Relaxed point defects in HgIn2SSe3 (R-3m)

Each is one defect in a periodic cell, named by the atoms that it adds and removes. Nearby atoms may have rearranged, and its site needn't be the most stable one. Unless it was free, the lattice is the bulk crystal's, which may come from another functional.

Se in place of one Hg atom (Hg7In16S8Se25, charge +2), loosely relaxed in r2SCAN+rVV10:
56
Lattice="-7.9664 -4.5994 6.5196 0 9.1988 6.5196 -7.9664 4.5994 -6.5196" pbc="T T T"
Se -7.964 6.756 -4.857
Se -7.967 4.542 -4.056
In -7.964 9.236 -3.135
Se -5.921 1.295 -1.651
Se -13.819 1.225 -1.571
Se -2.11 1.223 -1.567
Se -10.007 1.297 -1.649
Se -11.895 4.503 -1.617
Se -4.033 4.5 -1.617
Se -9.842 8.095 -1.578
Se -6.087 8.096 -1.573
Se -7.966 11.401 -1.542
S -7.962 4.703 -1.302
In -13.834 3.478 -0.073
In -2.094 3.479 -0.069
In -9.921 3.494 0.004
In -6.008 3.49 0.002
In -7.964 6.948 0.08
S -11.918 2.318 1.293
S -4.01 2.316 1.292
S -7.964 9.265 1.331
Se -7.966 2.425 1.598
Se -9.826 5.678 1.63
Se -6.103 5.676 1.629
Hg -7.968 0.007 2.69
Hg -11.932 6.898 2.669
Hg -3.999 6.896 2.67
In -11.92 -2.291 3.297
In -4.004 -2.286 3.296
In -7.964 4.551 3.306
Hg -11.922 2.314 3.798
Hg -4.012 2.318 3.796
Hg -7.967 9.046 3.841
Se -9.838 3.482 4.975
Se -6.092 3.481 4.978
Se -7.966 6.717 4.981
S -7.965 -0.088 5.247
S -11.959 6.914 5.205
S -3.976 6.91 5.205
In -11.818 9.261 6.415
In -4.115 9.258 6.417
In -13.928 5.717 6.484
In -9.977 5.72 6.539
In -5.956 5.72 6.543
In -2.005 5.712 6.478
In -7.966 2.246 6.556
S -7.966 4.579 7.856
Se -13.828 8.08 8.03
Se -2.104 8.077 8.025
Se -9.81 0.969 8.149
Se -6.118 0.965 8.147
Se -11.975 4.762 8.133
Se -3.954 4.765 8.134
Se -10.11 7.984 8.107
Se -5.823 7.984 8.109
Hg -7.965 4.592 10.35

Se in place of one Hg atom (Hg7In16S8Se25, charge +1, atomic moments summing to 0.7 μB), relaxed in r2SCAN+rVV10:
56
Lattice="-7.9664 -4.5994 6.5196 0 9.1988 6.5196 -7.9664 4.5994 -6.5196" pbc="T T T"
Se -7.964 4.546 -4.494
In -7.964 9.265 -3.11
Se -10.018 1.284 -1.643
Se -5.91 1.284 -1.644
Se -11.934 4.491 -1.58
Se -3.993 4.489 -1.578
Se -9.858 8.115 -1.565
Se -6.07 8.115 -1.563
Se -13.833 1.199 -1.547
Se -2.097 1.197 -1.543
Se -7.966 11.417 -1.495
S -7.963 4.664 -1.293
In -13.889 3.457 -0.024
In -9.888 3.519 -0.01
In -6.04 3.518 -0.009
In -2.038 3.455 -0.021
In -7.964 6.885 0.024
S -11.901 2.326 1.286
S -4.027 2.324 1.287
S -7.964 9.245 1.313
Se -7.965 2.431 1.622
Se -9.829 5.689 1.645
Se -6.101 5.688 1.646
Hg -7.967 0.026 2.687
Hg -11.93 6.887 2.668
Hg -3.999 6.888 2.667
In -11.875 -2.304 3.332
In -4.051 -2.301 3.33
In -7.965 4.565 3.311
Hg -11.937 2.273 3.787
Hg -3.995 2.278 3.788
Hg -7.964 9.065 3.817
Se -9.848 3.483 4.968
Se -6.084 3.482 4.971
Se -7.966 6.731 4.982
S -7.965 -0.06 5.229
S -11.943 6.902 5.191
S -3.992 6.898 5.191
In -11.8 9.239 6.434
In -4.133 9.235 6.437
In -7.967 2.254 6.541
In -13.906 5.738 6.519
In -9.978 5.715 6.527
In -5.955 5.714 6.53
In -2.028 5.735 6.516
S -7.966 4.578 7.846
Se -11.952 4.754 8.147
Se -3.979 4.753 8.148
Se -10.073 7.964 8.118
Se -5.86 7.963 8.12
Se -13.698 8.07 8.079
Se -2.234 8.065 8.074
Se -7.962 -2.27 8.162
Se -9.804 1.003 8.159
Se -6.126 1.002 8.158
Hg -7.966 4.575 10.329

Se in place of one In atom (Hg8In15S8Se25, charge +1), relaxed in r2SCAN+rVV10:
56
Lattice="-7.9664 -4.5994 6.5196 0 9.1988 6.5196 -7.9664 4.5994 -6.5196" pbc="T T T"
Hg -7.971 4.634 -3.837
In -3.983 2.298 -3.259
Se -13.825 1.218 -1.601
Se -10.073 1.216 -1.575
Se -5.865 1.219 -1.576
Se -2.113 1.219 -1.596
Se -11.952 4.458 -1.568
Se -3.986 4.46 -1.567
Se -9.844 8.114 -1.573
Se -6.096 8.113 -1.57
Se -7.967 11.354 -1.591
S -7.968 4.593 -1.3
In -3.977 0.001 0.002
In -9.96 3.447 0.004
In -5.975 3.449 0.009
In -1.988 3.438 0
In -7.971 6.898 0.017
In -9.95 10.359 0.001
In -5.984 10.357 0.005
S -11.95 2.307 1.318
S -3.986 2.309 1.322
S -7.967 9.203 1.325
Se -7.969 2.463 1.64
Se -9.835 5.665 1.654
Se -6.112 5.665 1.652
Hg -7.968 0 2.685
Hg -12.009 6.96 2.694
Hg -3.945 6.955 2.691
Se -7.978 4.596 3.258
In -0.004 4.597 3.261
Hg -12.006 2.242 3.827
Hg -3.947 2.245 3.834
Hg -7.968 9.2 3.839
Se -9.833 3.532 4.867
Se -6.11 3.531 4.87
Se -7.97 6.732 4.877
S -7.97 -0.007 5.199
S -11.951 6.887 5.203
S -3.986 6.889 5.201
In -5.984 -1.165 6.516
In -7.97 2.3 6.506
In -5.976 5.748 6.51
In -9.956 5.75 6.514
In -11.966 9.196 6.52
S -7.967 4.603 7.82
Se -7.968 -2.157 8.111
Se -9.844 1.084 8.093
Se -6.096 1.08 8.092
Se -11.949 4.737 8.087
Se -3.984 4.738 8.084
Se -13.824 7.976 8.121
Se -10.072 7.98 8.095
Se -5.867 7.98 8.093
Se -2.115 7.976 8.12
In -3.987 6.897 9.778
Hg -7.973 4.564 10.357

Hg in place of one S atom (Hg9In16S7Se24, charge +2), relaxed in r2SCAN+rVV10:
56
Lattice="-7.9664 -4.5994 6.5196 0 9.1988 6.5196 -7.9664 4.5994 -6.5196" pbc="T T T"
Hg -7.963 4.625 -4.777
Hg -7.968 4.578 -1.796
Se -5.835 1.267 -1.55
Se -9.794 8.114 -1.559
Se -6.134 8.111 -1.558
Se -13.858 1.201 -1.541
Se -2.07 1.199 -1.539
Se -10.092 1.266 -1.548
Se -11.907 4.418 -1.545
Se -4.021 4.419 -1.545
Se -7.966 11.396 -1.534
In -10.17 3.313 0.243
In -5.76 3.313 0.241
In -7.965 7.149 0.211
S -12.081 2.227 1.448
S -3.849 2.228 1.447
S -7.964 9.35 1.438
Se -7.964 2.462 1.537
Se -9.816 5.666 1.517
Se -6.112 5.667 1.518
Hg -7.963 0.002 2.626
Hg -11.954 6.93 2.647
Hg -3.971 6.931 2.647
In -7.963 4.611 3.24
Hg -11.922 2.268 3.997
Hg -4.005 2.268 3.997
Hg -7.962 9.163 3.987
Se -9.822 3.541 4.915
Se -6.106 3.541 4.917
Se -7.965 6.738 4.932
S -7.965 0.036 5.141
S -11.927 6.878 5.157
S -4.004 6.879 5.156
In -9.93 -1.113 6.492
In -5.999 -1.111 6.492
In -7.965 2.307 6.511
In -13.906 5.747 6.494
In -9.959 5.749 6.522
In -2.025 5.748 6.495
In -5.97 5.75 6.522
In -11.944 9.166 6.504
In -3.986 9.166 6.505
S -7.964 4.612 7.827
Se -7.964 -2.038 8.093
Se -9.83 1.09 8.106
Se -6.097 1.091 8.106
Se -11.944 4.742 8.107
Se -3.985 4.741 8.107
Se -13.742 7.915 8.109
Se -2.184 7.917 8.109
Se -10.078 7.97 8.112
Se -5.85 7.971 8.113
In -7.964 0.101 9.825
In -11.851 6.845 9.832
In -4.073 6.844 9.832
Hg -7.964 4.556 10.304

Hg in place of one Se atom (Hg9In16S8Se23, charge +2), relaxed in r2SCAN+rVV10:
56
Lattice="-7.9664 -4.5994 6.5196 0 9.1988 6.5196 -7.9664 4.5994 -6.5196" pbc="T T T"
Hg -8.027 4.622 -3.858
Se -10.096 1.237 -1.598
Se -5.871 1.219 -1.615
Se -13.835 1.257 -1.579
Se -11.967 4.456 -1.573
Se -9.828 8.163 -1.642
Se -8.017 11.332 -1.645
Se -3.926 4.445 -1.539
Se -5.993 8.072 -1.529
S -7.959 4.614 -1.346
In -11.956 0.012 -0.014
In -4.031 -0.001 0.006
In -5.987 3.416 -0.041
In -9.944 3.457 -0.025
In -7.989 6.91 -0.018
In -9.949 10.33 0.04
S -11.962 2.336 1.302
S -3.936 2.334 1.268
S -7.966 9.209 1.317
Se -7.967 2.464 1.575
Se -9.873 5.687 1.566
Se -6.117 5.678 1.553
Hg -2.228 5.811 1.562
Hg -7.997 0.047 2.632
Hg -11.941 6.949 2.653
Hg -4.496 7.243 2.865
In -8.003 4.626 3.235
In -4.028 11.517 3.227
In -3.997 -2.294 3.254
In -15.748 4.488 3.38
Hg -11.894 2.198 3.781
Hg -3.899 2.179 3.778
Hg -8.025 9.195 3.843
Se -5.978 3.613 4.8
Se -2.131 10.238 4.791
Se -7.976 6.77 4.91
Se -9.824 3.486 4.956
S -8.017 0.018 5.192
S -11.973 6.9 5.173
S -4.018 6.891 5.23
In -9.882 -1.451 6.281
In -7.742 2.39 6.289
In -5.995 -1.116 6.531
In -13.98 5.81 6.504
In -9.952 5.781 6.472
In -6.015 5.777 6.535
S -7.983 4.563 7.794
Se -11.981 4.79 8.045
Se -8.024 -2.101 8.095
Se -6.202 1.127 8.1
Se -4.016 4.751 8.087
Se -13.854 8.037 8.093
Se -10.103 7.976 8.099
Se -5.886 7.991 8.128
Se -2.139 7.985 8.091
Hg -7.801 4.536 10.297

Hg in place of one In atom (Hg9In15S8Se24, charge -1), relaxed in r2SCAN+rVV10:
56
Lattice="-7.9664 -4.5994 6.5196 0 9.1988 6.5196 -7.9664 4.5994 -6.5196" pbc="T T T"
Hg -7.943 4.596 -3.852
Se -5.837 1.222 -1.586
Se -2.119 1.219 -1.581
Se -13.857 1.283 -1.631
Se -10.054 1.268 -1.62
Se -11.947 4.467 -1.585
Se -3.98 4.476 -1.579
Se -9.841 8.129 -1.592
Se -6.11 8.11 -1.583
Se -7.976 11.37 -1.595
S -7.97 4.599 -1.324
In -3.982 0 0.001
In -13.941 3.449 0.007
In -9.954 3.437 0.008
In -5.978 3.449 -0.009
In -7.969 6.898 0
In -5.979 10.348 -0.007
In -9.952 10.353 0.003
S -3.982 2.316 1.328
S -7.967 9.196 1.323
S -11.951 2.409 1.352
Se -7.951 2.428 1.592
Se -9.826 5.682 1.58
Se -6.089 5.672 1.588
Hg -7.991 -0.012 2.668
Hg -11.946 6.913 2.679
Hg -3.983 6.94 2.665
In -11.937 -2.288 3.253
In -7.965 4.6 3.256
In -11.946 11.491 3.259
Hg -11.948 2.296 3.836
Hg -3.983 2.263 3.852
Hg -7.988 9.227 3.857
Se -9.823 3.517 4.933
Se -6.09 3.529 4.928
Se -7.955 6.774 4.918
S -7.965 0.004 5.196
S -11.955 6.787 5.164
S -3.983 6.886 5.186
In -9.953 -1.149 6.514
In -7.966 2.303 6.519
In -9.954 5.761 6.504
In -5.981 5.757 6.519
Hg -11.979 9.193 6.515
S -7.967 4.604 7.838
Se -7.974 -2.167 8.112
Se -9.841 1.074 8.109
Se -6.107 1.088 8.101
Se -11.945 4.735 8.101
Se -3.983 4.727 8.092
Se -13.856 7.915 8.145
Se -10.048 7.931 8.132
Se -5.845 7.983 8.1
Se -2.118 7.981 8.101
In -7.963 0.002 9.778
Hg -7.944 4.608 10.366

In in place of one S atom (Hg8In17S7Se24, charge +1), loosely relaxed in r2SCAN+rVV10:
56
Lattice="-7.9664 -4.5994 6.5196 0 9.1988 6.5196 -7.9664 4.5994 -6.5196" pbc="T T T"
Hg -7.98 4.919 -3.711
Se -13.72 1.278 -1.693
Se -5.941 1.263 -1.655
Se -2.2 1.274 -1.694
Se -7.966 11.348 -1.695
Se -9.958 1.295 -1.633
In -7.938 3.376 -1.604
Se -9.797 8.118 -1.605
Se -6.128 8.119 -1.601
Se -11.796 4.415 -1.531
Se -4.125 4.406 -1.541
In -7.962 7.173 0.152
In -10.096 3.404 0.41
In -5.861 3.44 0.399
S -7.967 9.396 1.329
S -12.039 2.241 1.43
S -3.918 2.254 1.417
Se -9.774 5.763 1.603
Se -6.153 5.788 1.625
Se -7.976 2.364 1.791
Hg -12.023 6.957 2.609
Hg -3.885 6.96 2.622
Hg -7.967 -0.111 2.695
In -4.115 11.559 3.146
In -11.806 11.568 3.157
In -7.963 4.625 3.329
Hg -7.942 8.943 3.779
Hg -11.912 2.233 4.008
Hg -4.008 2.241 3.994
Se -6.078 3.549 4.963
Se -9.848 3.551 4.962
Se -7.968 6.716 5.033
S -11.877 6.912 5.107
S -4.055 6.904 5.113
S -7.967 0.013 5.191
In -9.978 -1.138 6.435
In -5.957 -1.132 6.431
In -13.902 5.842 6.398
In -2.029 5.839 6.398
In -3.971 9.185 6.446
In -7.964 2.322 6.524
In -11.966 9.185 6.452
In -9.976 5.738 6.604
In -5.959 5.739 6.611
S -7.966 4.606 7.897
Se -13.862 8.043 7.95
Se -2.077 8.048 7.946
Se -7.966 -2.11 7.956
Se -9.855 1.064 8.055
Se -6.072 1.065 8.057
Se -12.013 4.762 8.071
Se -3.914 4.768 8.08
Se -10.115 8.016 8.08
Se -5.816 8.016 8.089
In -7.963 -0.032 9.702
Hg -7.961 4.641 10.462

In in place of one S atom (Hg8In17S7Se24, charge +3), relaxed in r2SCAN+rVV10:
56
Lattice="-7.9664 -4.5994 6.5196 0 9.1988 6.5196 -7.9664 4.5994 -6.5196" pbc="T T T"
Hg -7.97 4.648 -6.231
Se -5.93 3.421 -4.838
In -12.003 2.292 -3.192
In -7.962 9.24 -3.186
In -8.016 4.334 -2.861
Se -13.872 1.201 -1.509
Se -2.053 1.197 -1.515
Se -10.093 1.287 -1.52
Se -5.832 1.298 -1.523
Se -11.926 4.412 -1.488
Se -3.975 4.414 -1.484
Se -9.796 8.123 -1.508
Se -6.13 8.14 -1.498
Se -7.968 11.386 -1.486
In -3.988 -0.014 0.046
In -11.952 -0.011 0.062
In -13.978 3.472 0.092
In -10.004 10.348 0.068
In -5.937 10.371 0.086
In -10.171 3.321 0.283
In -5.733 3.337 0.283
In -7.96 7.164 0.25
S -12.073 2.23 1.502
S -3.842 2.228 1.496
Se -7.953 2.471 1.548
Se -9.805 5.67 1.544
Se -6.116 5.675 1.547
S -7.968 9.358 1.491
Se -15.917 2.371 1.688
Se -10.01 12.606 1.672
Hg -7.972 0.028 2.688
Hg -11.941 6.916 2.694
Hg -3.978 6.922 2.689
In -11.893 -2.299 3.326
In -7.963 4.599 3.272
Hg -3.998 2.253 4.049
Hg -7.96 9.157 4.048
Hg -11.958 2.258 4.058
Se -9.833 3.538 4.943
Se -6.097 3.542 4.949
Se -7.967 6.737 4.965
S -7.953 0.001 5.213
S -11.968 6.919 5.222
S -3.972 6.911 5.214
In -7.965 2.291 6.518
In -9.997 5.762 6.521
In -5.943 5.769 6.53
In -9.884 -1.137 6.605
S -7.969 4.628 7.788
Se -9.812 1.088 8.169
Se -6.111 1.091 8.171
Se -11.938 4.764 8.178
Se -3.994 4.757 8.176
Se -10.087 7.979 8.154
Se -5.843 7.983 8.156
Hg -7.959 4.477 10.192

In in place of one S atom (Hg8In17S7Se24, charge +5), relaxed in r2SCAN+rVV10:
56
Lattice="-7.9664 -4.5994 6.5196 0 9.1988 6.5196 -7.9664 4.5994 -6.5196" pbc="T T T"
Hg -7.967 4.802 -6.028
Se -9.947 3.407 -4.831
Se -5.995 3.401 -4.813
In -7.965 9.297 -3.152
Se -9.88 1.42 -1.618
Se -6.042 1.419 -1.623
Se -13.801 1.172 -1.504
Se -2.135 1.174 -1.503
Se -11.912 4.439 -1.48
Se -4.023 4.437 -1.481
Se -9.803 8.135 -1.507
Se -6.133 8.133 -1.503
Se -7.968 11.392 -1.433
In -11.835 0.017 -0.008
In -4.108 0.024 -0.011
In -7.97 7.137 0.213
In -10.189 3.415 0.327
In -5.742 3.413 0.33
S -12.063 2.204 1.449
S -3.866 2.204 1.451
Se -7.966 2.516 1.535
S -7.964 9.405 1.505
Se -9.793 5.723 1.615
Se -6.141 5.724 1.614
Se -11.878 9.391 1.719
Se -4.055 9.385 1.719
Hg -7.966 0.106 2.646
Hg -12.01 6.918 2.665
Hg -3.925 6.912 2.67
In -7.977 11.566 3.128
In -7.963 4.551 3.324
In -11.886 -2.26 3.351
In -4.045 -2.257 3.358
Hg -7.924 8.627 3.887
Hg -11.943 2.26 4.001
Hg -3.994 2.262 3.999
Se -9.862 3.519 4.985
Se -6.072 3.516 4.99
S -7.968 0.023 5.148
Se -7.968 6.55 5.151
S -11.894 6.953 5.214
S -4.046 6.956 5.215
In -9.902 -1.095 6.543
In -6.03 -1.095 6.542
In -7.97 2.285 6.529
In -13.826 5.794 6.501
In -2.111 5.795 6.495
In -10.053 5.671 6.651
In -5.885 5.673 6.651
S -7.969 4.596 7.877
Se -7.965 -2.078 8.137
Se -10.096 8.003 8.142
Se -5.836 8.002 8.144
Se -9.816 1.089 8.172
Se -6.118 1.089 8.172
Hg -7.978 4.472 10.29

In in place of one S atom (Hg8In17S7Se24, charge -1), relaxed in r2SCAN+rVV10:
56
Lattice="-7.9664 -4.5994 6.5196 0 9.1988 6.5196 -7.9664 4.5994 -6.5196" pbc="T T T"
Hg -7.976 4.617 -3.969
In -11.821 2.349 -3.299
In -4.108 2.346 -3.303
In -7.967 9.07 -3.304
Se -13.768 1.258 -1.681
Se -2.157 1.257 -1.681
Se -7.966 11.311 -1.682
Se -10.006 1.286 -1.565
Se -5.909 1.268 -1.572
Se -11.829 4.489 -1.588
Se -4.078 4.485 -1.598
Se -9.877 8.124 -1.633
Se -6.049 8.13 -1.637
In -7.932 4.703 -1.387
In -7.955 6.948 0.199
In -10.05 3.379 0.296
In -5.899 3.392 0.274
S -3.915 2.242 1.339
S -7.968 9.24 1.302
S -12.033 2.235 1.353
Se -7.971 2.372 1.729
Se -9.896 5.645 1.764
Se -6.03 5.651 1.778
Hg -7.97 -0.092 2.641
Hg -12.067 6.929 2.648
Hg -3.856 6.939 2.652
In -7.962 4.59 3.361
Hg -7.956 9.143 3.829
Hg -11.882 2.368 3.88
Hg -4.041 2.375 3.866
Se -9.82 3.519 5.026
Se -6.106 3.515 5.028
Se -7.966 6.768 5.008
S -7.963 0.03 5.149
S -11.886 6.885 5.146
S -4.049 6.879 5.148
In -9.954 -1.131 6.409
In -5.972 -1.128 6.408
In -13.908 5.741 6.399
In -2.029 5.734 6.394
In -11.937 9.179 6.41
In -3.992 9.176 6.407
In -7.965 2.291 6.586
In -9.956 5.76 6.59
In -5.977 5.759 6.595
Se -7.964 -2.158 7.918
S -7.966 4.618 7.897
Se -2.108 7.95 7.926
Se -13.827 7.955 7.927
Se -9.828 1.029 8.092
Se -6.103 1.027 8.092
Se -11.98 4.747 8.105
Se -3.948 4.745 8.111
Se -10.13 7.999 8.109
Se -5.802 8.002 8.113
Hg -7.963 4.584 10.455

In in place of one S atom (Hg8In17S7Se24, charge -3), loosely relaxed in r2SCAN+rVV10:
56
Lattice="-7.9664 -4.5994 6.5196 0 9.1988 6.5196 -7.9664 4.5994 -6.5196" pbc="T T T"
Hg -7.967 4.638 -3.885
In -4.056 2.358 -3.306
In -7.959 8.975 -3.234
Se -13.782 1.195 -1.654
Se -2.159 1.187 -1.658
Se -7.975 11.248 -1.666
Se -10.104 1.171 -1.646
Se -5.849 1.233 -1.613
Se -9.849 7.991 -1.529
Se -6.063 7.998 -1.533
In -7.962 4.663 -1.314
In -10.118 3.62 -0.01
In -5.782 3.709 0.039
In -7.945 6.878 0.431
S -11.965 2.307 1.217
S -3.962 2.322 1.229
S -7.966 9.25 1.356
Se -7.952 2.439 1.569
Se -14.056 5.581 1.654
Se -9.935 5.68 1.906
Se -5.981 5.715 1.957
Hg -7.968 0.135 2.684
Hg -12.068 7.004 2.687
Hg -3.791 7.024 2.699
In -3.927 -2.254 3.204
In -7.974 4.414 3.343
Hg -4.006 2.536 3.727
Hg -11.903 2.55 3.707
Hg -7.938 9.154 3.919
Se -4.191 -0.045 4.744
Se -11.733 -0.031 4.752
Se -7.976 6.703 4.935
Se -9.824 3.448 5.071
Se -6.11 3.445 5.058
S -7.965 0.01 5.189
S -11.946 6.839 5.184
S -3.998 6.851 5.186
In -9.934 -1.164 6.389
In -5.986 -1.146 6.397
In -13.93 5.704 6.442
In -2.017 5.703 6.447
In -9.928 5.748 6.542
In -6.021 5.743 6.529
In -11.904 9.144 6.454
In -4.043 9.158 6.462
In -7.961 2.243 6.683
Se -7.96 -2.193 7.933
S -7.971 4.578 7.915
Se -13.826 7.957 7.968
Se -2.118 7.96 7.973
Se -4.005 4.748 8.079
Se -11.946 4.757 8.091
Se -10.045 7.962 8.084
Se -5.899 7.957 8.076
Se -9.829 0.97 8.171
Hg -7.961 4.551 10.468

In in place of one S atom (Hg8In17S7Se24, charge +2, atomic moments summing to 0.7 μB), relaxed in r2SCAN+rVV10:
56
Lattice="-7.9664 -4.5994 6.5196 0 9.1988 6.5196 -7.9664 4.5994 -6.5196" pbc="T T T"
Hg -7.968 4.634 -6.264
Se -7.958 6.984 -4.76
In -7.967 9.245 -3.207
In -7.976 4.4 -2.894
Se -13.845 1.206 -1.554
Se -2.086 1.204 -1.556
Se -10.09 1.293 -1.516
Se -5.836 1.298 -1.519
Se -11.942 4.426 -1.45
Se -3.975 4.424 -1.452
Se -9.807 8.138 -1.491
Se -6.123 8.144 -1.488
Se -7.967 11.365 -1.506
In -11.95 -0.013 0.04
In -3.984 -0.016 0.036
In -13.99 3.433 0.109
In -1.922 3.428 0.105
In -9.99 10.37 0.088
In -5.944 10.377 0.095
In -7.963 7.169 0.241
In -10.169 3.318 0.282
In -5.748 3.326 0.28
S -12.059 2.219 1.515
S -3.861 2.218 1.51
Se -9.805 5.67 1.539
Se -6.121 5.673 1.54
S -7.965 9.348 1.51
Se -7.959 2.478 1.57
Se -13.85 -1.182 1.712
Se -2.082 -1.186 1.71
Hg -7.969 0.023 2.685
Hg -11.938 6.918 2.682
Hg -3.984 6.921 2.68
In -11.894 -2.267 3.312
In -4.038 -2.268 3.314
In -7.964 4.62 3.272
Hg -11.963 2.258 4.082
Hg -3.977 2.255 4.075
Hg -7.963 9.17 4.083
Se -9.828 3.535 4.934
Se -6.101 3.536 4.936
Se -7.964 6.737 4.971
S -7.958 -0.029 5.217
S -11.963 6.906 5.214
S -3.97 6.903 5.211
In -7.964 2.273 6.509
In -9.995 5.748 6.525
In -5.937 5.749 6.53
S -7.965 4.609 7.781
Se -9.833 1.086 8.142
Se -6.095 1.087 8.146
Se -10.07 7.985 8.125
Se -5.863 7.987 8.124
Se -11.942 4.754 8.166
Se -3.987 4.752 8.167
Hg -7.966 4.486 10.2

In in place of one S atom (Hg8In17S7Se24, charge +4, atomic moments summing to 0.7 μB), loosely relaxed in r2SCAN+rVV10:
56
Lattice="-7.9664 -4.5994 6.5196 0 9.1988 6.5196 -7.9664 4.5994 -6.5196" pbc="T T T"
Hg -7.967 4.758 -6.002
In -7.974 2.565 -3.281
In -7.964 9.287 -3.149
Se -9.965 1.352 -1.566
Se -5.959 1.358 -1.568
Se -13.834 1.189 -1.51
Se -2.106 1.19 -1.506
Se -11.914 4.43 -1.482
Se -4.021 4.431 -1.48
Se -9.801 8.135 -1.495
Se -6.135 8.132 -1.492
Se -7.968 11.409 -1.463
In -10.192 3.385 0.319
In -5.741 3.393 0.325
In -7.971 7.193 0.259
S -12.076 2.217 1.464
S -3.859 2.216 1.464
Se -7.966 2.495 1.538
S -7.966 9.463 1.522
Se -9.79 5.709 1.597
Se -6.147 5.714 1.6
Se -11.894 9.373 1.697
Se -4.037 9.373 1.699
Hg -7.964 0.057 2.647
Hg -11.99 6.901 2.661
Hg -3.942 6.898 2.66
In -11.876 -2.277 3.348
In -7.967 4.55 3.312
In -4.05 -2.282 3.352
Hg -7.924 8.742 3.941
Hg -11.948 2.266 4.001
Hg -3.99 2.265 4.001
Se -9.857 3.513 4.978
Se -6.078 3.511 4.98
Se -7.968 6.579 5.107
S -7.969 0.03 5.155
S -11.894 6.923 5.193
S -4.049 6.926 5.19
In -7.968 2.279 6.529
In -13.837 5.798 6.5
In -2.103 5.802 6.491
In -11.866 9.197 6.514
In -4.075 9.198 6.516
In -9.897 -1.099 6.554
In -6.037 -1.1 6.552
In -10.038 5.679 6.629
In -5.9 5.679 6.629
S -7.969 4.585 7.855
Se -10.087 7.983 8.144
Se -5.845 7.981 8.146
Se -7.966 -2.096 8.151
Se -9.814 1.088 8.173
Se -6.118 1.087 8.172
Se -13.865 8.009 8.16
Se -2.07 8.01 8.152
Hg -7.977 4.54 10.28

In in place of one S atom (Hg8In17S7Se24, charge -2, atomic moments summing to 0.6 μB), loosely relaxed in r2SCAN+rVV10:
56
Lattice="-7.9664 -4.5994 6.5196 0 9.1988 6.5196 -7.9664 4.5994 -6.5196" pbc="T T T"
Hg -7.979 4.618 -3.936
In -7.963 8.981 -3.251
Se -13.777 1.211 -1.671
Se -2.164 1.209 -1.672
Se -7.975 11.25 -1.675
Se -10.081 1.231 -1.621
Se -5.861 1.272 -1.597
Se -9.841 8 -1.537
Se -6.065 8.018 -1.546
In -7.952 4.771 -1.368
In -10.082 3.531 0.064
In -5.83 3.587 0.117
In -7.931 6.91 0.432
S -11.976 2.28 1.253
S -3.947 2.287 1.267
S -7.964 9.256 1.366
Se -7.96 2.433 1.572
Se -9.928 5.647 1.854
Se -5.983 5.667 1.909
Hg -7.968 0.093 2.664
Hg -12.069 6.987 2.666
Hg -3.797 7.012 2.681
In -12.029 -2.23 3.208
In -3.922 -2.246 3.198
In -7.978 4.451 3.359
Hg -11.898 2.536 3.743
Hg -4.009 2.525 3.766
Hg -7.939 9.169 3.932
Se -4.068 -0.065 4.821
Se -11.864 -0.05 4.83
Se -7.978 6.72 4.948
Se -9.819 3.454 5.065
Se -6.117 3.451 5.051
S -7.965 0.012 5.167
S -11.92 6.846 5.168
S -4.016 6.853 5.171
In -9.947 -1.156 6.392
In -5.981 -1.148 6.4
In -13.925 5.717 6.427
In -2.018 5.704 6.434
In -11.919 9.151 6.434
In -4.023 9.161 6.442
In -6.012 5.746 6.539
In -9.934 5.747 6.558
In -7.959 2.24 6.671
Se -7.965 -2.189 7.917
S -7.967 4.588 7.905
Se -2.115 7.949 7.957
Se -13.83 7.957 7.954
Se -3.992 4.747 8.08
Se -11.958 4.759 8.092
Se -10.072 7.986 8.087
Se -5.873 7.981 8.078
Se -9.83 0.974 8.157
Se -6.091 0.979 8.159
Hg -7.965 4.553 10.459

In in place of one Se atom (Hg8In17S8Se23, charge +1), loosely relaxed in r2SCAN+rVV10:
56
Lattice="-7.9664 -4.5994 6.5196 0 9.1988 6.5196 -7.9664 4.5994 -6.5196" pbc="T T T"
Hg -7.983 4.448 -3.8
In -4.019 2.332 -3.164
Se -7.968 11.302 -1.657
Se -10.035 1.175 -1.596
Se -13.791 1.25 -1.584
Se -11.824 4.407 -1.574
Se -5.892 1.328 -1.51
Se -4 4.514 -1.416
Se -6.007 8.074 -1.445
S -8.012 4.672 -1.32
In -3.999 0.137 0.043
In -9.864 3.393 -0.005
In -8.128 6.973 0.041
In -13.74 3.526 0.056
In -6.095 3.615 0.093
In -6.002 10.36 0.069
S -11.846 2.3 1.328
In -2.737 4.804 1.295
S -8.067 9.297 1.308
S -4.125 2.468 1.421
Se -10.016 5.701 1.579
Se -6.3 5.853 1.645
Se -15.585 2.31 1.659
Se -7.997 2.518 1.673
Se -4.041 9.343 1.709
Hg -8.013 0.013 2.442
Hg -3.746 6.836 2.618
Hg -12.025 7.02 2.725
In -8.138 4.745 3.283
In -11.896 11.434 3.252
In -15.713 4.389 3.371
Hg -12.042 2.119 3.783
Hg -7.854 9.152 3.81
Hg -4.131 2.12 3.89
Se -1.912 3.582 4.8
Se -6.002 3.766 4.803
Se -2.044 10.351 4.883
S -7.606 0.114 5.007
Se -9.867 3.439 5.026
Se -8.09 6.818 5.022
S -11.987 6.855 5.224
S -4.009 7.073 5.179
In -9.242 -1.389 6.221
In -7.705 2.434 6.246
In -2.064 5.841 6.419
In -5.997 5.911 6.501
In -11.939 9.185 6.487
In -10.037 5.665 6.626
S -7.938 4.598 7.815
Se -4.016 4.762 8.031
Se -6.248 1.151 8.11
Se -13.796 7.99 8.136
Se -5.812 8.033 8.141
Se -2.136 8.03 8.09
Se -10.144 7.958 8.167
Hg -7.775 4.476 10.307
